Relaxed crystal structures

Sc14Os3Te8 (P4/mnc), relaxed in r2SCAN+rVV10:
{"group": "P4/mnc", "cell": {"a": 11.412, "c": 9.084}, "sites": [["Os", "2a", 0, 0, 0], ["Os", "4e", 0, 0, 0.3388], ["Sc", "16i", 0.1872, 0.0572, 0.1786], ["Sc", "8h", 0.0958, 0.1752, 0.5], ["Sc", "4d", 0, 0.5, 0.25], ["Te", "8g", 0.6778, 0.1778, 0.25], ["Te", "8h", 0.3948, 0.1412, 0]]}

Sc13Os3Te8 (P-4n2), relaxed in r2SCAN+rVV10:
{"group": "P-4n2", "cell": {"a": 11.291, "c": 9.12}, "sites": [["Os", "2a", 0, 0, 0], ["Os", "4e", 0, 0, 0.3378], ["Sc", "8i", 0.1899, 0.0578, 0.1765], ["Sc", "8i", 0.1882, 0.0654, 0.8154], ["Sc", "8i", 0.0971, 0.178, 0.5027], ["Sc", "2c", 0, 0.5, 0.25], ["Te", "4g", 0.6653, 0.1653, 0.25], ["Te", "4f", 0.1786, 0.3214, 0.25], ["Te", "8i", 0.3958, 0.1428, 0.9875]]}

Sc5Os2In4 (Pbam), relaxed in r2SCAN+rVV10:
{"group": "Pbam", "cell": {"a": 17.61, "b": 7.601, "c": 3.341}, "sites": [["Sc", "2a", 0, 0, 0], ["Sc", "4g", 0.2201, 0.2499, 0], ["Sc", "4g", 0.4127, 0.1238, 0], ["Os", "4h", 0.3042, 0.0287, 0.5], ["In", "4h", 0.5663, 0.202, 0.5], ["In", "4h", 0.8513, 0.0707, 0.5]]}

Sc15Os5C19 (Cm), relaxed in r2SCAN+rVV10:
{"group": "Im", "cell": {"a": 4.479, "b": 16.705, "c": 12.249, "beta": 90.06}, "sites": [["Os", "2a", 0.997, 0, 0.001], ["Os", "4b", -0.0021, 0.1937, 0.0017], ["Os", "4b", -0.0025, 0.4068, -0.0007], ["Sc", "4b", 0.4984, 0.0977, 0.0088], ["Sc", "4b", 0.498, 0.3004, 0], ["Sc", "2a", 0.498, 0.5, -0.0017], ["Sc", "4b", 0.984, 0.1051, 0.1939], ["Sc", "4b", 0.9983, 0.1001, 0.8093], ["Sc", "4b", -0.0032, 0.3013, 0.1908], ["Sc", "4b", -0.0056, 0.2987, 0.8118], ["Sc", "2a", -0.0005, 0.5, 0.1904], ["Sc", "2a", 0.0075, 0.5, 0.8046], ["C", "2a", 0.7118, 0, 0.1351], ["C", "2a", 0.3414, 0, 0.8782], ["C", "2a", 0.6567, 0, 0.8708], ["C", "4b", 0.3354, 0.2015, 0.1293], ["C", "4b", 0.6574, 0.2024, 0.1295], ["C", "4b", 0.3375, 0.1972, 0.874], ["C", "4b", 0.6582, 0.1978, 0.874], ["C", "4b", 0.3366, 0.4012, 0.128], ["C", "4b", 0.6586, 0.4013, 0.1281], ["C", "4b", 0.3348, 0.4, 0.872], ["C", "4b", 0.6595, 0.4014, 0.8707]]}

Sc2OsC2 (Pnma), relaxed in r2SCAN+rVV10:
{"group": "Pnma", "cell": {"a": 6.175, "b": 4.745, "c": 9.232}, "sites": [["Sc", "4c", 0.834, 0.25, 0.0594], ["Sc", "4c", 0.4593, 0.25, 0.7818], ["Os", "4c", 0.2973, 0.25, 0.1244], ["C", "4c", 0.0621, 0.25, 0.2569], ["C", "4c", 0.1626, 0.25, 0.9337]]}

Sc27Os9C34 (Cm), relaxed in r2SCAN+rVV10:
{"group": "Im", "cell": {"a": 4.481, "b": 30.064, "c": 12.235, "beta": 90.01}, "sites": [["Os", "2a", 0, 0, 0], ["Os", "4b", 0.0002, 0.114, -0.0019], ["Os", "4b", 0.0013, 0.2195, -0.0022], ["Os", "4b", 0.9992, 0.334, -0.0002], ["Os", "4b", -0.0004, 0.4431, -0.0002], ["Sc", "4b", 0.5003, 0.056, -0.001], ["Sc", "4b", 0.5013, 0.1666, -0.0022], ["Sc", "4b", 0.5019, 0.2777, 0.0053], ["Sc", "4b", 0.5, 0.3879, 0.0064], ["Sc", "2a", 0.4996, 0.5, -0.0007], ["Sc", "4b", 0.0005, 0.0557, 0.19], ["Sc", "4b", 0.0015, 0.1662, 0.1899], ["Sc", "4b", 0.9891, 0.2749, 0.1891], ["Sc", "4b", 0.9866, 0.3914, 0.1913], ["Sc", "2a", -0.0028, 0.5, 0.1911], ["Sc", "4b", 0.996, 0.0555, 0.8093], ["Sc", "4b", 0.0114, 0.1669, 0.8032], ["Sc", "4b", 0.9981, 0.2774, 0.8088], ["Sc", "4b", 0.0005, 0.3893, 0.8086], ["Sc", "2a", 0.0002, 0.5, 0.8095], ["C", "2a", 0.3392, 0, 0.1274], ["C", "2a", 0.6612, 0, 0.1274], ["C", "2a", 0.3371, 0, 0.8725], ["C", "2a", 0.66, 0, 0.8722], ["C", "4b", 0.3392, 0.1113, 0.1274], ["C", "4b", 0.661, 0.1116, 0.1275], ["C", "4b", 0.3383, 0.1115, 0.8703], ["C", "4b", 0.6615, 0.1122, 0.869], ["C", "4b", 0.3384, 0.2211, 0.1275], ["C", "4b", 0.6618, 0.2202, 0.1278], ["C", "4b", 0.3405, 0.2227, 0.8703], ["C", "4b", 0.6618, 0.2217, 0.8691], ["C", "4b", 0.7128, 0.3332, 0.1325], ["C", "4b", 0.3422, 0.3332, 0.8779], ["C", "4b", 0.6591, 0.3331, 0.8704], ["C", "4b", 0.3367, 0.4449, 0.1278], ["C", "4b", 0.659, 0.4455, 0.1281], ["C", "4b", 0.34, 0.4435, 0.8721], ["C", "4b", 0.6612, 0.4437, 0.8723]]}

Sc15Os5C19 (P-1), relaxed in r2SCAN+rVV10:
{"group": "P-1", "cell": {"a": 4.479, "b": 16.698, "c": 12.7, "alpha": 74.75, "beta": 90.04, "gamma": 90}, "sites": [["Os", "2i", 0.7485, 0.8003, 0.7491], ["Os", "2i", 0.7498, 0.9932, 0.7508], ["Os", "2i", 0.7503, 0.6062, 0.7508], ["Os", "2i", 0.7489, 0.2065, 0.7509], ["Os", "2i", 0.749, 0.3935, 0.7503], ["Sc", "2i", 0.2506, 0.8958, 0.7576], ["Sc", "2i", 0.2508, 0.7011, 0.7574], ["Sc", "2i", 0.249, 0.1, 0.7507], ["Sc", "2i", 0.2493, 0.4997, 0.7504], ["Sc", "2i", 0.2485, 0.2999, 0.7509], ["Sc", "2i", 0.7375, 0.8657, 0.9428], ["Sc", "2i", 0.7376, 0.657, 0.9428], ["Sc", "2i", 0.7517, 0.0625, 0.9397], ["Sc", "2i", 0.7518, 0.4617, 0.9397], ["Sc", "2i", 0.7384, 0.2611, 0.9454], ["Sc", "2i", 0.7506, 0.9386, 0.5582], ["Sc", "2i", 0.7513, 0.7384, 0.5583], ["Sc", "2i", 0.7481, 0.1367, 0.5637], ["Sc", "2i", 0.7502, 0.5381, 0.5609], ["Sc", "2i", 0.7491, 0.3384, 0.5578], ["C", "2i", 0.464, 0.7731, 0.8842], ["C", "2i", 0.0882, 0.975, 0.8784], ["C", "2i", 0.4105, 0.9757, 0.8785], ["C", "2i", 0.0887, 0.5736, 0.8784], ["C", "2i", 0.4106, 0.5729, 0.8785], ["C", "2i", 0.0875, 0.1764, 0.8795], ["C", "2i", 0.4108, 0.175, 0.8782], ["C", "2i", 0.0875, 0.3721, 0.8793], ["C", "2i", 0.4109, 0.3739, 0.878], ["C", "2i", 0.0931, 0.8252, 0.6253], ["C", "2i", 0.4078, 0.8266, 0.618], ["C", "2i", 0.0895, 0.0234, 0.6236], ["C", "2i", 0.4107, 0.0234, 0.6238], ["C", "2i", 0.0902, 0.6274, 0.6239], ["C", "2i", 0.4116, 0.627, 0.624], ["C", "2i", 0.0877, 0.2256, 0.6224], ["C", "2i", 0.4103, 0.2259, 0.6224], ["C", "2i", 0.0885, 0.425, 0.6214], ["C", "2i", 0.4101, 0.425, 0.6212]]}

Sc15Os5C19 (P2/m), relaxed in r2SCAN+rVV10:
{"group": "P2/m", "cell": {"a": 4.482, "b": 16.659, "c": 12.263, "beta": 89.98}, "sites": [["Os", "1a", 0, 0, 0], ["Os", "2i", 0, 0.1951, 0], ["Os", "2i", 0, 0.405, 0], ["Os", "1h", 0.5, 0.5, 0.5], ["Os", "2l", 0.5, 0.3066, 0.5], ["Os", "2l", 0.5, 0.0929, 0.5], ["Sc", "2j", 0.5, 0.095, 0], ["Sc", "2j", 0.5, 0.3002, 0], ["Sc", "1e", 0.5, 0.5, 0], ["Sc", "4o", 0.9866, 0.104, 0.1912], ["Sc", "4o", -0.001, 0.3002, 0.19], ["Sc", "2n", -0.0003, 0.5, 0.191], ["Sc", "2k", 0, 0.401, 0.5], ["Sc", "2k", 0, 0.1996, 0.5], ["Sc", "1c", 0, 0, 0.5], ["Sc", "4o", 0.4994, 0.4002, 0.3083], ["Sc", "4o", 0.4964, 0.1999, 0.3102], ["Sc", "2m", 0.5116, 0, 0.306], ["C", "2m", 0.7089, 0, 0.1332], ["C", "4o", 0.3377, 0.2002, 0.1273], ["C", "4o", 0.658, 0.1999, 0.1272], ["C", "4o", 0.3388, 0.4006, 0.1281], ["C", "4o", 0.6604, 0.4004, 0.1281], ["C", "2n", 0.1602, 0.5, 0.3707], ["C", "2n", 0.8394, 0.5, 0.3708], ["C", "4o", 0.1597, 0.3007, 0.3718], ["C", "4o", 0.8387, 0.3009, 0.3719], ["C", "4o", 0.1615, 0.0982, 0.3704], ["C", "4o", 0.8385, 0.0998, 0.3719]]}

Sc15Os5C19 (Cm), relaxed in r2SCAN+rVV10:
{"group": "Im", "cell": {"a": 22.589, "b": 3.308, "c": 12.224, "beta": 90}, "sites": [["Os", "2a", 0, 0, 0], ["Os", "2a", 0.2021, 0, -0.0025], ["Os", "2a", 0.4028, 0, -0.003], ["Os", "2a", 0.6012, 0, -0.0061], ["Os", "2a", 0.8003, 0, -0.0028], ["Sc", "2a", 0.1022, 0.5, 0.0146], ["Sc", "2a", 0.3018, 0.5, -0.0031], ["Sc", "2a", 0.5025, 0.5, -0.0071], ["Sc", "2a", 0.7006, 0.5, -0.004], ["Sc", "2a", 0.9, 0.5, -0.0015], ["Sc", "2a", 0.9947, 0.5, 0.1861], ["Sc", "2a", 0.2027, 0.5, 0.1887], ["Sc", "2a", 0.4024, 0.5, 0.1871], ["Sc", "2a", 0.6011, 0.5, 0.1886], ["Sc", "2a", 0.8, 0.5, 0.188], ["Sc", "2a", 0.0026, 0.5, 0.8084], ["Sc", "2a", 0.2001, 0.5, 0.8078], ["Sc", "2a", 0.3989, 0.5, 0.8079], ["Sc", "2a", 0.6043, 0.5, 0.7968], ["Sc", "2a", 0.8015, 0.5, 0.8056], ["C", "2a", 0.1432, 0, 0.1301], ["C", "2a", 0.272, 0, 0.1248], ["C", "2a", 0.3354, 0, 0.1246], ["C", "2a", 0.4704, 0, 0.125], ["C", "2a", 0.5339, 0, 0.1249], ["C", "2a", 0.6683, 0, 0.1253], ["C", "2a", 0.732, 0, 0.1259], ["C", "2a", 0.8672, 0, 0.1263], ["C", "2a", 0.9309, 0, 0.1265], ["C", "2a", 0.0696, 0, 0.8772], ["C", "2a", 0.1328, 0, 0.8735], ["C", "2a", 0.269, 0, 0.8701], ["C", "2a", 0.3329, 0, 0.868], ["C", "2a", 0.4692, 0, 0.8657], ["C", "2a", 0.5336, 0, 0.8613], ["C", "2a", 0.6697, 0, 0.8675], ["C", "2a", 0.7335, 0, 0.8692], ["C", "2a", 0.8696, 0, 0.8693], ["C", "2a", 0.9328, 0, 0.8689]]}
